Relaxed surfaces of LaAcAl2O6 (Fm-3m)

Miller indices refer to the conventional cell with roughly a = 7.6 Å. A slab's termination, or an adsorbate's site, needn't be the most stable one. Unless it was free, the lattice is the bulk crystal's, which may come from another functional.

A (110) slab (4 Ac, 8 Al, 4 La and 24 O atoms), relaxed in r2SCAN:
40
Lattice="5.4109 0 0 0 7.6522 0 0 0 26.6218" pbc="T T F"
O 4.328 1.828 8.22
O 1.083 5.824 8.22
Ac 0 3.826 9.104
La 0 0 9.17
O 2.705 3.826 9.223
O 2.705 0 9.285
Al 2.919 1.893 9.356
Al 2.492 5.759 9.356
O 1.243 1.907 10.317
O 4.168 5.745 10.317
O 3.927 1.966 10.858
O 1.484 5.686 10.858
O 0 0 11.926
Al 0.014 1.921 11.94
O 0 3.826 11.932
Al 5.397 5.731 11.94
Ac 2.705 0 11.979
La 2.705 3.826 11.952
O 1.498 1.953 13.119
O 3.913 5.699 13.119
O 4.203 1.873 13.503
O 1.208 5.779 13.503
Ac 0 3.826 14.643
La 0 0 14.67
O 2.705 0 14.69
Al 2.719 1.905 14.682
O 2.705 3.826 14.696
Al 2.692 5.747 14.682
O 1.221 1.86 15.764
O 4.19 5.792 15.764
O 3.949 1.919 16.305
O 1.462 5.733 16.305
Al 0.213 1.933 17.266
O 0 3.826 17.337
Al 5.197 5.72 17.266
O 0 0 17.399
Ac 2.705 0 17.518
La 2.705 3.826 17.452
O 1.622 1.998 18.401
O 3.788 5.654 18.401

A (110) slab (4 Ac, 8 Al, 4 La and 24 O atoms), relaxed in r2SCAN with the first 20 atoms held:
40
Lattice="5.4109 0 0 0 7.6522 0 0 0 25.2691" pbc="T T F"
O 1.353 1.913 10.605
O 4.058 1.913 10.605
O 1.353 5.739 10.605
O 4.058 5.739 10.605
O 0 0 11.958
Ac 2.705 0 11.958
Al 0 1.913 11.958
O 0 3.826 11.958
La 2.705 3.826 11.958
Al 0 5.739 11.958
O 1.353 1.913 13.311
O 4.058 1.913 13.311
O 1.353 5.739 13.311
O 4.058 5.739 13.311
La 0 0 14.664
O 2.705 0 14.664
Al 2.705 1.913 14.664
Ac 0 3.826 14.664
O 2.705 3.826 14.664
Al 2.705 5.739 14.664
O 1.353 1.874 8.017
O 4.057 1.874 8.017
O 1.353 5.778 8.017
O 4.057 5.778 8.017
Ac 0 3.826 8.73
La 0 0 8.752
Al 2.705 1.908 9.252
Al 2.705 5.744 9.252
O 2.705 0 9.4
O 2.705 3.826 9.443
O 1.409 1.924 16.144
O 4.002 1.924 16.144
O 1.409 5.728 16.144
O 4.002 5.728 16.144
La 2.705 3.826 17.239
O 0 0 17.312
Al 0 1.933 17.348
Al 0 5.719 17.348
Ac 2.705 0 17.373
O 0 3.826 17.377

A (211) slab (7 Ac, 14 Al, 7 La and 42 O atoms), relaxed in r2SCAN:
70
Lattice="5.4109 0 0 0 13.2539 0 0 0 26.7339" pbc="T T F"
O 2.608 0.04 7.633
O 3.054 6.575 7.794
Ac 2.803 11.183 8.541
La 2.697 4.54 8.65
O 0.393 4.588 8.794
O 5.341 11.336 8.847
Al 2.789 1.174 8.879
Al 2.765 7.809 8.941
O 1.408 8.885 9.231
O 4.093 2.288 9.264
O 1.409 2.087 9.506
O 4.093 8.829 9.503
Al 0.065 3.305 10.099
Al 0.086 9.973 10.125
Ac 0.022 6.608 10.226
O 2.977 13.217 10.247
O 2.597 6.685 10.348
La 0.106 13.211 10.278
O 4.061 4.477 10.865
O 1.503 11.061 10.925
O 4.15 10.963 11.15
O 1.396 4.369 11.181
O 5.346 2.2 11.75
Ac 2.779 2.257 11.82
Al 2.759 5.517 11.828
O 0.257 8.813 11.763
Al 2.809 12.121 11.799
La 2.779 8.908 11.853
O 1.415 0.02 12.485
O 4.135 6.671 12.511
O 1.406 6.549 12.709
O 4.124 13.21 12.682
Al 0.073 1.117 13.363
La 0.085 4.418 13.367
O 2.973 4.418 13.367
Al 0.073 7.719 13.371
Ac 0.088 11.045 13.367
O 2.679 11.045 13.367
O 1.406 2.287 14.025
O 4.124 8.88 14.052
O 4.135 2.165 14.223
O 1.415 8.816 14.249
Al 2.759 3.319 14.906
Ac 2.779 6.579 14.914
Al 2.809 9.969 14.935
La 2.779 13.181 14.881
O 0.257 0.023 14.971
O 5.346 6.636 14.984
O 1.396 4.467 15.553
O 4.15 11.127 15.584
O 1.503 11.029 15.809
O 4.061 4.359 15.869
O 2.597 2.151 16.386
Ac 0.022 2.228 16.508
La 0.106 8.879 16.456
O 2.977 8.873 16.487
Al 0.065 5.531 16.634
Al 0.086 12.117 16.609
O 4.093 0.007 17.231
O 1.409 6.749 17.228
O 4.093 6.548 17.47
O 1.408 13.205 17.503
Al 2.765 1.027 17.793
O 0.393 4.248 17.94
Al 2.789 7.662 17.855
O 5.341 10.753 17.887
La 2.697 4.296 18.084
Ac 2.803 10.907 18.193
O 3.054 2.261 18.94
O 2.608 8.796 19.101
